Relaxed surfaces of Bi3S4Cl (R3m)

Miller indices refer to the conventional cell with roughly a = 4.0 Å, c = 46.3 Å. A slab's termination, or an adsorbate's site, needn't be the most stable one. Unless it was free, the lattice is the bulk crystal's, which may come from another functional.

A (0001) slab (3 Bi, 1 Cl and 4 S atoms), relaxed in r2SCAN with the first 2 atoms held:
8
Lattice="4.0361 0 0 -2.0181 3.4954 0 0 0 27.3571" pbc="T T F"
S 0 0 13.538
Bi 2.018 1.165 14.957
S 0 0 7.248
Bi 2.018 1.165 8.657
Cl 0 2.33 10.421
S 0 2.33 16.825
Bi 0 0 18.693
S 2.018 1.165 20.109

A (11-20) slab (18 Bi, 6 Cl and 24 S atoms), relaxed in r2SCAN with the first 16 atoms held:
48
Lattice="6.9907 0 0 2.3302 16.0046 0 0 0 24.5503" pbc="T T F"
Bi 4.66 1.861 11.266
S 2.33 3.287 11.266
S 6.991 6.394 11.266
Bi 4.66 7.808 11.266
Cl 2.33 9.573 11.266
S 6.991 12.703 11.266
Bi 4.66 14.122 11.266
S 2.33 16 11.266
Bi 1.165 1.861 13.284
S 5.826 3.287 13.284
S 3.495 6.394 13.284
Bi 1.165 7.808 13.284
Cl 5.826 9.573 13.284
S 3.495 12.703 13.284
Bi 8.156 14.122 13.284
S 5.826 16 13.284
Cl 2.341 9.061 6.945
S 2.327 3.125 7.131
Bi 4.471 1.784 7.173
Bi 4.742 7.267 7.248
S 7.064 12.722 7.228
Bi 4.887 13.999 7.219
S 2.368 15.943 7.297
S 6.975 6.091 7.494
Cl 5.546 9.332 8.528
S 5.833 15.926 8.834
Bi 1.036 1.773 8.973
S 5.661 3.156 9.004
Bi 1.199 7.768 9.02
Bi 8.318 14.14 9.016
S 3.666 12.693 9.082
S 3.459 6.286 9.3
S 6.955 6.286 15.251
S 2.166 3.156 15.546
Bi 4.694 7.768 15.53
S 7.162 12.693 15.468
Bi 4.822 14.14 15.535
Bi 4.531 1.773 15.577
S 2.338 15.926 15.716
Cl 2.051 9.332 16.022
S 3.48 6.091 17.056
Bi 1.247 7.267 17.302
S 3.569 12.722 17.322
Bi 8.382 13.999 17.331
S 5.863 15.943 17.253
Bi 0.975 1.784 17.377
S 5.823 3.125 17.419
Cl 5.836 9.061 17.605

A (0001) slab (3 Bi, 1 Cl and 4 S atoms), relaxed in r2SCAN with the first 2 atoms held:
8
Lattice="4.0361 0 0 -2.0181 3.4954 0 0 0 27.335" pbc="T T F"
Bi 0 0 12.393
S 2.018 1.165 13.819
S 0 0 7.243
Bi 2.018 1.165 8.659
S 0 2.33 10.528
S 0 2.33 16.941
Bi 0 0 18.353
Cl 2.018 1.165 20.114

A (0 1 -1 11) slab (12 Bi, 4 Cl and 16 S atoms), relaxed in r2SCAN with the first 16 atoms held:
32
Lattice="4.0361 0 0 2.0181 20.5038 0 0 0 24.3491" pbc="T T F"
Bi 4.036 0.827 9.958
S 4.036 19.495 9.981
S 2.018 3.021 10.223
Bi 4.036 5.206 10.48
S 2.018 7.047 10.461
S 4.036 10.201 11.494
Bi 2.018 12.033 11.469
Cl 4.036 14.139 11.662
S 2.018 17.31 12.709
Bi 4.036 19.146 12.687
S 4.036 0.836 12.951
Bi 2.018 3.021 13.208
S 4.036 4.862 13.19
S 2.018 8.016 14.223
Bi 4.036 9.848 14.197
Cl 2.018 11.954 14.391
S 4.036 1.222 7.418
Bi 2.018 3.2 7.53
S 4.036 5.113 7.608
Bi 2.018 7.625 7.86
S 4.036 9.25 7.929
S 2.018 12.571 8.836
Bi 4.036 14.399 9.039
Cl 2.018 16.328 9.222
S 4.036 15.077 15.069
Bi 2.018 16.687 15.286
S 4.036 19.22 15.516
Bi 4.036 0.648 15.644
S 2.018 2.605 15.741
S 4.036 5.782 16.643
Bi 2.018 7.41 16.829
Cl 4.036 9.796 16.944

A (01-12) slab (12 Bi, 4 Cl and 16 S atoms), relaxed in r2SCAN with the first 10 atoms held:
32
Lattice="4.0361 0 0 0 16.1734 0 0 0 28.4992" pbc="T T F"
Bi 0 6.384 12.493
S 2.018 14.658 12.521
S 2.018 4.817 13.443
Bi 0 12.631 13.403
S 0 1.574 14.148
S 2.018 11.059 14.351
Cl 0 7.794 15.053
Bi 2.018 16.168 15.095
Bi 2.018 5.88 15.952
S 0 14.154 15.979
S 0 2.884 7.515
Cl 0 7.13 7.54
Bi 2.018 1.33 8.174
Bi 2.018 5.718 8.87
S 0 15.252 9.149
Bi 2.018 13.485 10.106
S 0 4.773 10.45
Cl 2.018 7.753 10.5
S 2.018 2.086 10.687
S 0 11.748 10.949
Bi 0 0.526 11.593
S 0 4.249 16.767
Bi 2.018 12.04 17.016
S 2.018 0.933 17.47
S 0 10.474 17.916
Cl 2.018 7.061 18.449
Bi 0 15.374 18.372
S 2.018 13.615 19.275
Bi 0 4.883 19.382
S 2.018 3.356 19.993
Bi 0 11.3 20.452
S 2.018 9.842 21.142
